Relaxed point defects in Ga2AsP (I-42d)

Each is one defect in a periodic cell, named by the atoms that it adds and removes. Nearby atoms may have rearranged, and its site needn't be the most stable one. Unless it was free, the lattice is the bulk crystal's, which may come from another functional.

One interstitial P atom (As12Ga24P13, charge +3), loosely relaxed in r2SCAN:
49
Lattice="2.7788 -8.3363 -5.5537 2.7788 8.3363 -5.5537 8.3363 -2.7788 5.5537" pbc="T T T"
As 5.484 -2.782 -8.386
Ga 6.927 -1.312 -7.145
Ga 4.081 1.45 -7.061
Ga 4.132 -4.23 -6.972
P 5.506 -5.563 -5.611
As 8.317 -2.762 -5.571
P 5.566 -0.005 -5.526
Ga 4.203 -6.944 -4.222
Ga 6.842 -4.299 -4.185
Ga 12.416 -4.127 -4.206
Ga 3.998 -1.368 -4.181
Ga 9.884 -1.359 -4.189
P 6.862 -1.335 -4.247
Ga 6.873 1.584 -4.185
Ga 4.201 4.215 -4.196
P 5.555 -8.288 -2.838
As 8.333 -5.553 -2.783
As 2.785 -5.516 -2.846
P 11.099 -2.777 -2.791
P 5.553 -2.721 -2.848
As 2.705 0.05 -2.763
As 8.317 0.027 -2.787
P 5.498 2.835 -2.783
Ga 7.028 4.058 -1.512
Ga 9.707 -9.63 -1.417
Ga 6.931 -7.007 -1.418
Ga 4.076 -4.101 -1.361
Ga 9.685 -4.064 -1.413
Ga 1.331 -1.434 -1.392
Ga 4.141 1.472 -1.411
Ga 6.91 -1.434 -1.264
Ga 9.78 1.566 -1.34
As 11.052 -5.565 -0.072
As 5.579 -5.498 -0.065
As 11.07 -11.088 -0.035
P 8.323 -8.306 -0.043
P 8.336 -2.769 0.004
P 2.734 -2.735 -0.02
As 5.507 0.05 0.001
As 11.085 0.008 -0.002
P 8.293 2.799 -0.007
Ga 9.612 -6.919 1.358
Ga 6.998 -4.133 1.376
Ga 4.067 -1.371 1.356
Ga 9.608 -1.358 1.388
Ga 6.988 1.401 1.38
P 8.313 -5.529 2.743
As 5.542 -2.729 2.731
P 8.303 0.025 2.751

One interstitial P atom (As12Ga24P13, charge -1), loosely relaxed in r2SCAN:
49
Lattice="2.7788 -8.3363 -5.5537 2.7788 8.3363 -5.5537 8.3363 -2.7788 5.5537" pbc="T T T"
As 5.513 -2.853 -8.447
Ga 6.961 -1.324 -7.299
Ga 3.981 1.362 -7.206
Ga 4.151 -4.2 -6.944
P 5.939 0.541 -6.454
P 5.528 -5.512 -5.559
As 8.229 -2.67 -5.624
As 13.849 -2.772 -5.534
As 2.851 2.7 -5.514
P 5.562 5.524 -5.541
As 8.27 2.635 -5.439
P 5.991 -0.557 -4.623
Ga 9.722 -1.327 -4.257
Ga 4.225 -6.924 -4.192
Ga 12.384 -4.172 -4.182
Ga 6.821 -4.083 -4.17
Ga 4.287 4.105 -4.168
Ga 4.065 -1.471 -3.908
Ga 6.948 1.337 -3.765
P 5.679 -8.342 -2.973
As 2.721 -5.48 -2.903
P 10.965 -2.795 -2.923
As 8.275 -5.528 -2.802
P 11.132 2.771 -2.756
As 2.666 0.041 -2.672
P 5.559 2.837 -2.67
P 5.487 -2.899 -2.625
As 8.533 -0.033 -2.585
Ga 9.711 -9.648 -1.408
Ga 6.892 -7.027 -1.418
Ga 9.665 -4.059 -1.424
Ga 6.972 -1.498 -1.397
Ga 4.138 1.493 -1.363
Ga 4.121 -4.257 -1.296
Ga 1.346 -1.475 -1.318
Ga 9.853 1.451 -1.264
Ga 6.933 4.176 -1.307
P 8.323 -8.304 -0.053
As 11.107 -5.46 -0.051
As 5.602 0.018 -0.076
P 8.309 -2.811 0.046
P 8.334 2.776 -0.02
Ga 9.649 -6.863 1.293
Ga 4.207 -1.411 1.287
Ga 6.981 -4.237 1.403
Ga 9.618 -1.384 1.404
Ga 6.988 1.42 1.38
As 5.565 -2.792 2.769
P 8.31 0.032 2.771

One interstitial P atom (As12Ga24P13, charge -3), loosely relaxed in r2SCAN:
49
Lattice="2.7788 -8.3363 -5.5537 2.7788 8.3363 -5.5537 8.3363 -2.7788 5.5537" pbc="T T T"
P 8.362 0 -8.266
As 5.584 2.717 -8.33
As 5.953 -2.668 -8.005
Ga 4.337 -4.099 -6.981
Ga 4.391 0.985 -7.012
Ga 7.084 -1.199 -6.64
P 5.538 5.52 -5.59
P 5.574 -5.568 -5.538
As 2.803 -2.805 -5.517
As 8.328 2.766 -5.507
As 8.406 -2.664 -5.372
P 5.674 0.009 -5.37
Ga 4.048 4.039 -4.472
Ga 12.297 -4.296 -4.448
Ga 4.277 -6.972 -4.161
Ga 6.901 -4.163 -4.152
Ga 4.231 -1.383 -4.123
Ga 9.951 -1.401 -4.015
Ga 6.888 1.446 -4.017
P 5.389 2.85 -2.915
P 11.244 -2.962 -2.833
P 5.559 -2.797 -2.759
As 2.749 0.004 -2.762
P 11.082 2.769 -2.768
As 8.348 -5.554 -2.74
As 8.392 0.015 -2.71
Ga 6.583 4.312 -1.55
Ga 9.819 -9.568 -1.45
Ga 4.171 -4.131 -1.378
Ga 9.769 -4.107 -1.363
Ga 1.362 -1.468 -1.387
Ga 6.946 -1.449 -1.375
Ga 4.163 1.492 -1.418
Ga 6.968 -7.009 -1.348
Ga 9.627 1.574 -1.272
As 11.21 -0.407 -0.416
P 7.865 2.967 -0.309
P 8.373 -8.351 0.017
P 8.33 -2.785 0.001
As 5.514 0.005 -0.018
P 10.211 1.912 0.903
Ga 9.753 -1.345 1.274
Ga 7.002 1.485 1.288
Ga 9.654 -6.956 1.43
Ga 7.004 -4.155 1.407
Ga 4.064 -1.399 1.383
P 8.433 0.122 2.676
As 5.539 -2.726 2.779
As 8.329 -2.766 5.535

One interstitial P atom (As12Ga24P13, charge +2, atomic moments summing to 0.5 μB), loosely relaxed in r2SCAN:
49
Lattice="2.7788 -8.3363 -5.5537 2.7788 8.3363 -5.5537 8.3363 -2.7788 5.5537" pbc="T T T"
As 5.468 -2.807 -8.383
Ga 6.904 -1.323 -7.165
Ga 4.104 1.433 -7.047
Ga 4.108 -4.234 -6.94
P 5.504 -5.552 -5.581
As 8.338 -2.869 -5.563
As 13.849 -2.762 -5.579
P 5.513 5.578 -5.574
P 5.457 0.021 -5.536
P 7.23 -0.999 -4.601
Ga 4.187 -6.932 -4.207
Ga 12.402 -4.136 -4.198
Ga 9.905 -1.388 -4.166
Ga 6.837 1.6 -4.171
Ga 4.199 4.203 -4.198
Ga 6.794 -4.231 -4.133
Ga 4.09 -1.399 -4.136
P 5.546 -8.302 -2.836
As 8.3 -5.558 -2.778
As 2.767 -5.516 -2.827
P 5.508 -2.755 -2.796
P 11.099 -2.799 -2.761
As 2.711 0.039 -2.779
P 5.477 2.833 -2.757
As 8.327 0.035 -2.71
Ga 7.037 4.059 -1.512
Ga 9.704 -9.639 -1.414
Ga 6.908 -7.02 -1.394
Ga 4.118 -4.066 -1.406
Ga 9.664 -4.089 -1.393
Ga 1.35 -1.43 -1.391
Ga 4.112 1.461 -1.388
Ga 9.788 1.572 -1.353
Ga 6.875 -1.464 -1.345
P 8.319 -8.318 -0.03
As 5.548 -5.512 -0.049
As 11.055 -5.545 -0.037
P 8.308 -2.761 -0.012
As 5.51 0.028 -0.015
As 11.078 0.004 -0.012
P 8.29 2.784 -0.005
Ga 4.063 -1.377 1.345
Ga 9.621 -6.92 1.365
Ga 6.994 -4.141 1.365
Ga 9.601 -1.369 1.382
Ga 6.961 1.391 1.385
P 8.322 -5.515 2.743
As 5.546 -2.735 2.724
P 8.298 0.023 2.756

One interstitial As atom (As13Ga24P12, charge +1), loosely relaxed in r2SCAN:
49
Lattice="2.7788 -8.3363 -5.5537 2.7788 8.3363 -5.5537 8.3363 -2.7788 5.5537" pbc="T T T"
As 5.585 -2.785 -8.35
P 8.265 -0.014 -8.324
Ga 4.192 1.289 -6.982
Ga 4.213 -4.209 -6.94
Ga 6.936 -1.355 -6.918
P 5.555 -0.01 -5.565
P 11.087 0.004 -5.57
As 2.814 2.743 -5.607
P 5.479 5.546 -5.567
P 5.534 -5.499 -5.521
As 8.338 -2.798 -5.524
As 8.233 2.805 -5.52
As 8.512 -6.185 -4.707
Ga 4.229 -6.896 -4.166
Ga 12.585 -4.074 -4.182
Ga 9.79 -1.397 -4.17
Ga 4.162 -1.33 -4.213
Ga 4.226 4.131 -4.174
Ga 6.691 -3.974 -4.1
Ga 6.826 1.39 -4.147
As 2.703 0.012 -2.859
As 2.76 -5.534 -2.808
P 11.121 -2.804 -2.826
As 8.356 0.032 -2.8
P 5.533 2.757 -2.752
As 8.298 5.535 -2.787
P 5.42 -2.611 -2.726
As 7.935 -5.396 -2.532
Ga 9.942 1.425 -1.573
Ga 4.015 1.48 -1.474
Ga 9.65 -9.648 -1.426
Ga 4.109 -4.068 -1.393
Ga 9.713 -4.089 -1.43
Ga 1.369 -1.44 -1.429
Ga 6.957 -1.372 -1.388
Ga 6.767 -7.091 -1.269
Ga 6.955 4.032 -1.342
P 8.751 2.892 -0.23
As 11.122 -5.544 -0.087
P 8.294 -2.765 -0.054
As 0.045 0.092 -0.063
As 5.299 -0.075 -0.048
Ga 9.708 -6.937 1.289
Ga 9.654 -1.412 1.302
Ga 7.865 1.432 1.274
Ga 6.986 -4.158 1.351
Ga 3.98 -1.463 1.448
P 8.425 -5.525 2.629
P 8.453 -0.079 2.824

One interstitial As atom (As13Ga24P12, charge +3), loosely relaxed in r2SCAN:
49
Lattice="2.7788 -8.3363 -5.5537 2.7788 8.3363 -5.5537 8.3363 -2.7788 5.5537" pbc="T T T"
As 5.339 0.111 -8.564
As 5.566 -2.776 -8.385
Ga 4.128 -4.222 -6.993
Ga 7.03 -1.362 -6.901
Ga 4.034 1.49 -6.734
P 5.674 -5.454 -5.697
As 2.797 -2.795 -5.569
As 8.403 -2.816 -5.574
P 5.525 0.006 -5.579
Ga 12.314 -4.409 -4.401
Ga 4.466 -6.827 -4.323
Ga 6.919 -4.139 -4.179
Ga 4.207 -1.405 -4.167
Ga 9.817 -1.351 -4.243
Ga 6.904 1.4 -4.23
Ga 4.271 4.177 -4.225
As 8.311 -0.048 -2.857
P 5.555 2.766 -2.871
P 5.591 -8.35 -2.834
As 2.77 -5.552 -2.835
As 8.36 -5.548 -2.829
P 5.56 -2.789 -2.827
P 11.154 -2.755 -2.832
As 2.763 0.018 -2.809
Ga 1.463 -1.54 -1.458
Ga 4.213 1.443 -1.471
Ga 9.678 1.444 -1.524
Ga 6.92 4.113 -1.519
Ga 9.683 -9.618 -1.446
Ga 6.967 -6.987 -1.437
Ga 4.247 -4.119 -1.394
Ga 9.748 -4.146 -1.387
Ga 6.944 -1.477 -1.428
P 8.198 2.665 -0.175
P 8.331 -8.325 -0.063
P 2.813 -2.818 -0.053
P 8.355 -2.777 -0.064
As 5.547 -0.021 -0.065
As 5.599 -5.572 -0.036
As 10.969 0.123 0.062
Ga 9.622 -6.94 1.308
Ga 7.055 -4.167 1.329
Ga 4.13 -1.416 1.322
Ga 9.6 -1.413 1.387
Ga 6.957 1.34 1.354
P 8.342 -5.568 2.733
As 5.59 -2.787 2.716
P 8.316 0.005 2.741
As 8.372 -2.759 5.462

One interstitial As atom (As13Ga24P12, charge -1), loosely relaxed in r2SCAN:
49
Lattice="2.7788 -8.3363 -5.5537 2.7788 8.3363 -5.5537 8.3363 -2.7788 5.5537" pbc="T T T"
As 5.511 -2.845 -8.427
Ga 6.97 -1.318 -7.285
Ga 3.988 1.358 -7.2
Ga 4.142 -4.208 -6.944
P 5.982 0.6 -6.5
P 5.52 -5.519 -5.563
As 8.246 -2.694 -5.625
As 13.842 -2.772 -5.524
As 2.859 2.7 -5.506
P 5.559 5.526 -5.537
As 8.293 2.657 -5.446
As 6.013 -0.619 -4.591
Ga 4.221 -6.927 -4.184
Ga 12.383 -4.173 -4.171
Ga 6.809 -4.089 -4.173
Ga 9.719 -1.338 -4.249
Ga 4.284 4.117 -4.156
Ga 3.984 -1.509 -3.897
Ga 6.983 1.388 -3.773
P 5.686 -8.344 -2.974
As 2.708 -5.472 -2.914
P 10.967 -2.796 -2.913
As 8.268 -5.53 -2.81
P 11.13 2.777 -2.752
As 2.645 0.045 -2.665
P 5.561 2.844 -2.668
P 5.464 -2.912 -2.624
As 8.541 -0.024 -2.583
Ga 9.708 -9.651 -1.405
Ga 6.897 -7.031 -1.421
Ga 9.653 -4.06 -1.433
Ga 6.96 -1.495 -1.413
Ga 4.138 1.491 -1.37
Ga 4.103 -4.268 -1.292
Ga 1.337 -1.472 -1.306
Ga 9.865 1.448 -1.256
Ga 6.951 4.165 -1.307
P 8.312 -8.316 -0.051
As 11.074 -5.479 -0.064
As 5.601 0.019 -0.083
P 8.31 -2.799 0.033
P 8.344 2.77 -0.015
Ga 9.623 -6.864 1.288
Ga 4.211 -1.41 1.285
Ga 6.997 -4.22 1.401
Ga 9.613 -1.378 1.399
Ga 6.985 1.419 1.377
As 5.57 -2.793 2.766
P 8.302 0.029 2.769

One interstitial As atom (As13Ga24P12, charge -3), loosely relaxed in r2SCAN:
49
Lattice="2.7788 -8.3363 -5.5537 2.7788 8.3363 -5.5537 8.3363 -2.7788 5.5537" pbc="T T T"
As 5.525 -2.72 -8.368
Ga 3.791 -4.017 -7.117
Ga 7.001 -1.19 -7.058
Ga 4.194 1.336 -6.932
P 5.125 -5.372 -5.861
As 8.309 -2.716 -5.649
As 2.781 2.781 -5.56
P 5.595 0.013 -5.549
P 11.121 -0.041 -5.51
As 8.319 2.811 -5.516
As 2.843 -2.609 -5.409
Ga 6.614 -4.114 -4.557
Ga 4.226 -6.836 -4.261
As 7.656 -6.215 -4.293
Ga 12.413 -4.161 -4.219
Ga 9.827 -1.443 -4.179
Ga 4.225 4.182 -4.172
Ga 6.854 1.408 -4.126
Ga 4.387 -1.345 -4
P 5.639 -8.189 -2.89
As 2.78 -5.531 -2.777
P 5.684 -2.897 -2.83
As 8.384 -0.031 -2.82
P 5.518 2.788 -2.779
P 11.135 -2.784 -2.748
As 2.895 0.072 -2.693
As 8.982 -5.895 -2.145
Ga 7.185 -1.71 -1.481
Ga 9.719 -9.585 -1.447
Ga 4.186 -4.073 -1.393
Ga 1.415 -1.404 -1.418
Ga 9.771 1.461 -1.439
Ga 6.925 4.115 -1.427
Ga 7.006 -6.944 -1.306
Ga 9.808 -3.953 -1.177
Ga 4.158 1.615 -1.139
As 5.536 -0.398 -0.5
P 8.353 2.761 -0.105
P 2.753 -2.766 -0.019
P 8.446 -2.744 0.132
Ga 6.975 1.079 0.865
Ga 9.685 -6.905 1.344
Ga 4.157 -1.325 1.276
Ga 7.015 -4.127 1.4
Ga 9.74 -1.365 1.501
P 8.235 0.038 2.586
P 8.361 -5.534 2.75
As 5.536 -2.731 2.752
As 8.309 -2.739 5.499

One interstitial As atom (As13Ga24P12, charge +2, atomic moments summing to 0.6 μB), loosely relaxed in r2SCAN:
49
Lattice="2.7788 -8.3363 -5.5537 2.7788 8.3363 -5.5537 8.3363 -2.7788 5.5537" pbc="T T T"
As 5.191 0.445 -8.854
As 5.557 -2.801 -8.392
Ga 4.142 -4.23 -7.003
Ga 6.909 -1.262 -7.019
Ga 4.009 1.411 -6.709
P 5.671 -5.461 -5.689
As 2.801 -2.788 -5.584
As 8.328 -2.742 -5.644
P 5.529 0.011 -5.553
Ga 4.573 -6.88 -4.292
Ga 12.315 -4.432 -4.324
Ga 6.938 -4.115 -4.203
Ga 4.237 -1.41 -4.176
Ga 9.783 -1.385 -4.244
Ga 6.903 1.381 -4.208
Ga 4.251 4.154 -4.196
P 5.567 2.762 -2.859
P 5.658 -8.362 -2.816
As 2.767 -5.487 -2.79
As 8.359 -5.544 -2.833
P 5.576 -2.792 -2.815
P 11.096 -2.777 -2.84
As 2.779 0 -2.818
As 8.33 -0.044 -2.846
Ga 9.688 -9.633 -1.456
Ga 1.502 -1.564 -1.464
Ga 4.213 1.439 -1.471
Ga 9.682 1.44 -1.495
Ga 6.893 4.125 -1.478
Ga 7.021 -7.017 -1.425
Ga 4.296 -4.115 -1.353
Ga 9.725 -4.137 -1.388
Ga 6.961 -1.474 -1.424
P 8.204 2.683 -0.158
As 5.549 -0.029 -0.068
P 8.357 -8.354 -0.029
As 5.625 -5.61 -0.02
P 2.821 -2.839 -0.026
P 8.336 -2.793 -0.036
As 10.972 0.094 0.069
Ga 9.642 -6.933 1.314
Ga 4.153 -1.429 1.336
Ga 6.961 1.344 1.344
Ga 7.046 -4.189 1.36
Ga 9.592 -1.422 1.4
P 8.352 -5.581 2.747
As 5.582 -2.812 2.73
P 8.304 0.004 2.743
As 8.369 -2.793 5.393

One interstitial As atom (As13Ga24P12, charge -2, atomic moments summing to 0.4 μB), loosely relaxed in r2SCAN:
49
Lattice="2.7788 -8.3363 -5.5537 2.7788 8.3363 -5.5537 8.3363 -2.7788 5.5537" pbc="T T T"
As 5.561 -2.724 -8.417
As 5.555 2.775 -8.332
Ga 4.013 -4.125 -7.119
Ga 6.976 -1.205 -7.07
Ga 4.176 1.296 -6.942
P 5.338 -5.463 -5.796
As 8.327 -2.681 -5.679
P 5.587 -0.003 -5.57
As 2.901 -2.743 -5.471
As 8.246 2.829 -5.47
P 11.094 -0.106 -5.444
Ga 6.715 -4.038 -4.513
Ga 4.245 -6.853 -4.24
Ga 12.452 -4.131 -4.248
Ga 4.248 4.194 -4.216
Ga 9.801 -1.496 -4.119
Ga 4.335 -1.372 -4.09
Ga 6.82 1.394 -4.115
As 7.753 -6.07 -4.017
P 5.609 -8.204 -2.856
P 5.626 -2.874 -2.844
P 11.129 -2.854 -2.752
As 2.804 0.048 -2.826
As 8.355 -0.029 -2.83
P 5.514 2.816 -2.783
As 8.841 -6.056 -1.919
Ga 7.051 -1.62 -1.511
Ga 9.78 1.457 -1.488
Ga 9.699 -9.547 -1.447
Ga 4.17 -4.087 -1.409
Ga 1.396 -1.402 -1.438
Ga 6.942 4.156 -1.449
Ga 4.14 1.509 -1.345
Ga 9.813 -4.038 -1.201
Ga 6.837 -7.061 -1.119
As 5.595 -0.194 -0.306
P 8.419 2.823 -0.174
P 2.776 -2.732 -0.051
P 8.375 -2.738 0.025
As 11.126 0.015 -0.049
Ga 7.071 1.293 0.928
Ga 9.694 -6.95 1.349
Ga 4.139 -1.308 1.313
Ga 7.014 -4.119 1.376
Ga 9.658 -1.321 1.401
P 8.243 0.093 2.607
P 8.372 -5.533 2.702
As 5.555 -2.709 2.727
As 8.331 -2.703 5.472

One interstitial Ga atom (As12Ga25P12, charge +3), relaxed in r2SCAN:
49
Lattice="2.7788 -8.3363 -5.5537 2.7788 8.3363 -5.5537 8.3363 -2.7788 5.5537" pbc="T T T"
As 5.59 -2.771 -8.301
Ga 4.271 1.237 -7.042
Ga 4.165 -4.256 -6.796
Ga 7.044 -1.222 -6.842
P 5.581 -5.586 -5.519
As 8.337 -2.793 -5.533
P 5.546 0 -5.527
Ga 12.453 -4.037 -4.182
Ga 4.248 -1.416 -4.152
Ga 9.794 -1.373 -4.174
Ga 6.897 1.404 -4.178
Ga 4.358 4.172 -4.172
Ga 4.231 -6.941 -4.137
Ga 6.871 -4.172 -4.147
P 5.565 -8.331 -2.784
As 2.784 -5.529 -2.777
P 5.565 -2.788 -2.781
P 11.083 -2.77 -2.771
As 2.813 -0.024 -2.766
As 8.308 -0.023 -2.804
P 5.565 2.739 -2.761
As 8.317 -5.542 -2.748
Ga 9.721 1.467 -1.542
Ga 6.883 4.171 -1.465
Ga 6.933 -7.009 -1.379
Ga 4.189 -4.094 -1.386
Ga 9.731 -4.116 -1.382
Ga 1.405 -1.469 -1.403
Ga 6.949 -1.477 -1.405
Ga 4.157 1.445 -1.371
Ga 9.64 -9.714 -1.311
P 8.322 -8.319 0.005
As 5.552 -5.556 -0.01
As 11.1 -5.546 0.02
P 2.803 -2.764 -0.022
P 8.319 -2.807 -0.035
As 0.05 0.021 -0.029
As 5.541 -0.045 -0.037
As 11.124 -0.003 -0.026
P 8.346 2.786 -0.01
Ga 9.653 -6.952 1.388
Ga 7.019 -4.188 1.358
Ga 9.65 -1.54 1.396
Ga 4.092 -1.394 1.398
Ga 6.856 1.379 1.382
Ga 9.703 1.385 1.399
P 8.361 -5.531 2.744
As 5.579 -2.786 2.747
P 8.334 -0.028 2.777

One interstitial Ga atom (As12Ga25P12, charge +1), relaxed in r2SCAN:
49
Lattice="2.7788 -8.3363 -5.5537 2.7788 8.3363 -5.5537 8.3363 -2.7788 5.5537" pbc="T T T"
As 5.541 -2.79 -8.263
P 8.341 -0.011 -8.328
As 5.546 2.77 -8.327
Ga 4.142 -4.269 -6.899
Ga 6.97 -1.313 -6.931
Ga 4.177 1.314 -6.939
As 8.323 -2.808 -5.559
P 5.55 -0.02 -5.578
As 2.774 -8.302 -5.547
P 5.556 -5.573 -5.536
P 11.097 -0.014 -5.547
As 8.327 2.755 -5.546
P 5.578 5.531 -5.541
Ga 2.767 5.557 -5.496
Ga 4.257 -1.417 -4.19
Ga 9.765 -1.406 -4.192
Ga 6.859 1.36 -4.191
Ga 4.243 -6.945 -4.135
Ga 6.871 -4.179 -4.148
Ga 12.324 -4.072 -4.043
Ga 4.325 4.053 -4.043
As 8.32 -5.566 -2.76
P 5.537 -2.8 -2.772
As 8.253 -0.086 -2.84
As 2.855 0.06 -2.848
As 8.325 5.536 -2.756
P 11.021 -2.725 -2.702
P 5.625 2.695 -2.698
Ga 1.498 -1.366 -1.493
Ga 9.62 1.351 -1.502
Ga 9.695 -9.653 -1.389
Ga 6.937 -7.029 -1.377
Ga 4.167 -4.132 -1.382
Ga 6.909 -1.498 -1.368
Ga 6.96 4.096 -1.354
Ga 9.677 -4.118 -1.347
Ga 4.176 1.437 -1.334
As 11.1 -5.566 0.005
P 8.303 -2.79 0.026
As 5.556 -0.029 0.022
As 11.105 -0.038 0.003
P 8.313 2.763 0.028
Ga 9.652 -6.967 1.379
Ga 6.986 -4.179 1.398
Ga 4.104 -1.406 1.416
Ga 9.618 -1.39 1.394
Ga 6.991 1.372 1.423
P 8.34 -5.567 2.755
P 8.324 -0.012 2.795

P in place of one Ga atom (As12Ga23P13, charge +2), relaxed in r2SCAN:
48
Lattice="2.7788 -8.3363 -5.5537 2.7788 8.3363 -5.5537 8.3363 -2.7788 5.5537" pbc="T T T"
As 5.56 -2.821 -8.316
Ga 4.113 -4.252 -6.934
Ga 6.884 -1.322 -6.942
Ga 4.153 1.266 -6.935
As 8.309 -2.778 -5.582
P 11.067 0.002 -5.585
As 2.808 2.79 -5.583
P 5.57 5.534 -5.559
As 2.82 -8.311 -5.524
P 5.493 -5.632 -5.484
P 5.549 -0.003 -5.542
As 8.331 2.782 -5.521
P 4.222 -6.947 -4.166
Ga 4.237 -1.401 -4.162
Ga 9.761 -1.391 -4.171
Ga 4.248 4.152 -4.162
Ga 6.873 -4.159 -4.126
Ga 12.426 -4.192 -4.099
Ga 6.86 1.386 -4.141
P 5.482 -8.276 -2.859
As 2.81 -5.595 -2.812
As 8.349 -5.545 -2.788
P 5.563 -2.766 -2.771
P 11.097 -2.777 -2.788
As 2.782 0 -2.797
As 8.343 0.014 -2.781
As 8.336 5.565 -2.752
P 5.542 2.779 -2.749
Ga 9.716 -9.603 -1.4
Ga 6.926 -6.945 -1.401
Ga 4.231 -4.097 -1.374
Ga 9.713 -4.085 -1.388
Ga 1.452 -1.471 -1.404
Ga 6.974 -1.45 -1.397
Ga 4.17 1.403 -1.388
Ga 9.733 1.462 -1.393
Ga 6.942 4.1 -1.379
As 11.114 -5.542 -0.016
P 8.34 -2.771 -0.003
As 5.591 0.007 -0.01
P 8.361 2.8 -0.009
Ga 9.634 -6.923 1.321
Ga 4.133 -1.385 1.338
Ga 7.029 -4.148 1.394
Ga 9.677 -1.388 1.361
Ga 7.033 1.41 1.383
P 8.349 -5.554 2.787
P 8.346 -0.006 2.752

As in place of one Ga atom (As33Ga63P32, charge +2), relaxed in r2SCAN:
128
Lattice="0 -11.115 -11.1075 -11.115 0 -11.1075 11.115 0 -11.1075" pbc="T T T"
Ga -1.421 -9.851 -29.123
As 2.777 -8.337 -27.746
Ga -4.236 -9.735 -26.378
Ga 1.318 -9.724 -26.356
Ga -1.317 -6.949 -26.37
P -0.002 -8.334 -24.982
Ga -6.925 -9.711 -23.624
Ga -1.391 -9.664 -23.6
Ga 4.165 -9.652 -23.602
Ga -4.162 -7.019 -23.598
Ga 1.397 -7.015 -23.601
Ga -1.386 -4.107 -23.598
As 0.002 -11.113 -22.214
P -8.341 -8.341 -22.209
P -2.771 -8.334 -22.213
P 2.778 -8.337 -22.213
P 8.316 -8.333 -22.215
As 0.003 -5.562 -22.215
P 2.785 -2.798 -22.218
As -9.671 -9.727 -20.818
Ga -4.078 -9.727 -20.826
Ga 1.457 -9.727 -20.826
Ga 6.994 -9.727 -20.827
Ga -6.993 -6.927 -20.779
Ga -1.453 -6.944 -20.821
Ga 4.1 -6.949 -20.831
Ga -4.103 -4.171 -20.82
Ga 1.464 -4.189 -20.828
Ga -1.481 -1.417 -20.773
As -5.536 -8.336 -19.439
As 0.002 -8.336 -19.441
As 5.551 -8.335 -19.436
As 11.083 -8.316 -19.413
P -2.779 -5.557 -19.438
P 2.782 -5.565 -19.436
P 8.337 -5.556 -19.426
As 0.004 -2.8 -19.438
As 5.555 -2.774 -19.426
Ga -1.385 -9.786 -18.052
Ga 4.167 -9.799 -18.051
Ga 1.384 -6.884 -18.05
Ga 6.936 -6.882 -18.05
Ga 4.164 -4.242 -18.051
Ga -6.924 -9.742 -18.027
Ga -9.675 -6.851 -18.019
Ga -4.16 -6.869 -18.04
Ga -6.939 -4.227 -18.043
Ga -1.396 -4.245 -18.042
Ga -4.177 -1.334 -18.045
Ga 1.341 -1.345 -18.025
As -2.779 -8.336 -16.663
As 2.781 -8.337 -16.667
As 8.339 -8.327 -16.662
P -5.555 -5.554 -16.662
P 0.002 -5.558 -16.662
P 5.556 -5.556 -16.657
P 11.11 -5.558 -16.661
As -2.779 -2.781 -16.665
As 2.787 -2.776 -16.662
As 8.335 -2.777 -16.657
P 5.556 -0.003 -16.663
P 0 -0.001 -16.641
Ga -4.235 -9.714 -15.272
Ga 1.32 -9.725 -15.292
Ga 4.232 -6.952 -15.277
Ga -6.866 -6.938 -15.267
Ga -1.332 -6.937 -15.284
Ga -9.78 -4.166 -15.272
Ga -4.232 -4.168 -15.276
Ga 1.312 -4.168 -15.272
Ga 6.879 -4.167 -15.268
Ga -6.862 -1.401 -15.286
Ga -1.332 -1.402 -15.267
Ga 4.234 -1.385 -15.266
P -5.557 -8.335 -13.884
P -0.001 -8.332 -13.904
P 5.551 -8.332 -13.877
As -8.334 -5.56 -13.887
As -2.779 -5.556 -13.887
As 2.786 -5.562 -13.879
As 8.335 -5.557 -13.882
P -5.553 -2.783 -13.888
P 0.001 -2.777 -13.885
P 5.557 -2.778 -13.881
P 11.113 -2.772 -13.877
As -2.777 -0.002 -13.887
As 2.779 -0.001 -13.878
As 8.343 -0.01 -13.88
Ga -1.423 -9.598 -12.53
Ga -4.177 -7.003 -12.507
Ga 1.343 -6.994 -12.517
Ga -6.937 -4.111 -12.508
Ga -1.4 -4.09 -12.508
Ga 4.165 -4.095 -12.489
Ga -9.664 -1.483 -12.527
Ga -4.155 -1.47 -12.51
Ga 1.385 -1.454 -12.494
Ga 6.942 -1.455 -12.488
As -5.558 -5.557 -11.108
As 5.552 -5.564 -11.112
As -0.001 -5.537 -11.111
P -2.777 -2.778 -11.107
P 2.779 -2.773 -11.108
P 8.342 -2.776 -11.109
As -5.531 -0.004 -11.111
As 5.549 -0.001 -11.109
Ga -1.491 -6.91 -9.775
Ga -6.985 -1.412 -9.771
Ga -4.102 -4.166 -9.73
Ga 1.457 -4.15 -9.718
Ga -1.454 -1.386 -9.724
Ga 4.099 -1.388 -9.714
P 2.777 -5.541 -8.331
As 0 -2.772 -8.331
As 5.557 -2.781 -8.332
P -8.332 -0.007 -8.335
P -2.77 0 -8.329
P 2.779 0.001 -8.332
P 8.318 -0.001 -8.331
Ga -1.384 -4.223 -6.941
Ga -4.16 -1.314 -6.942
Ga 1.395 -1.32 -6.945
As 2.781 -2.777 -5.555
P 0 -0.001 -5.562
P 5.561 0.001 -5.557
Ga -1.313 -1.387 -4.173
As 2.784 -0.001 -2.804
As -0.018 -0.01 -0.029
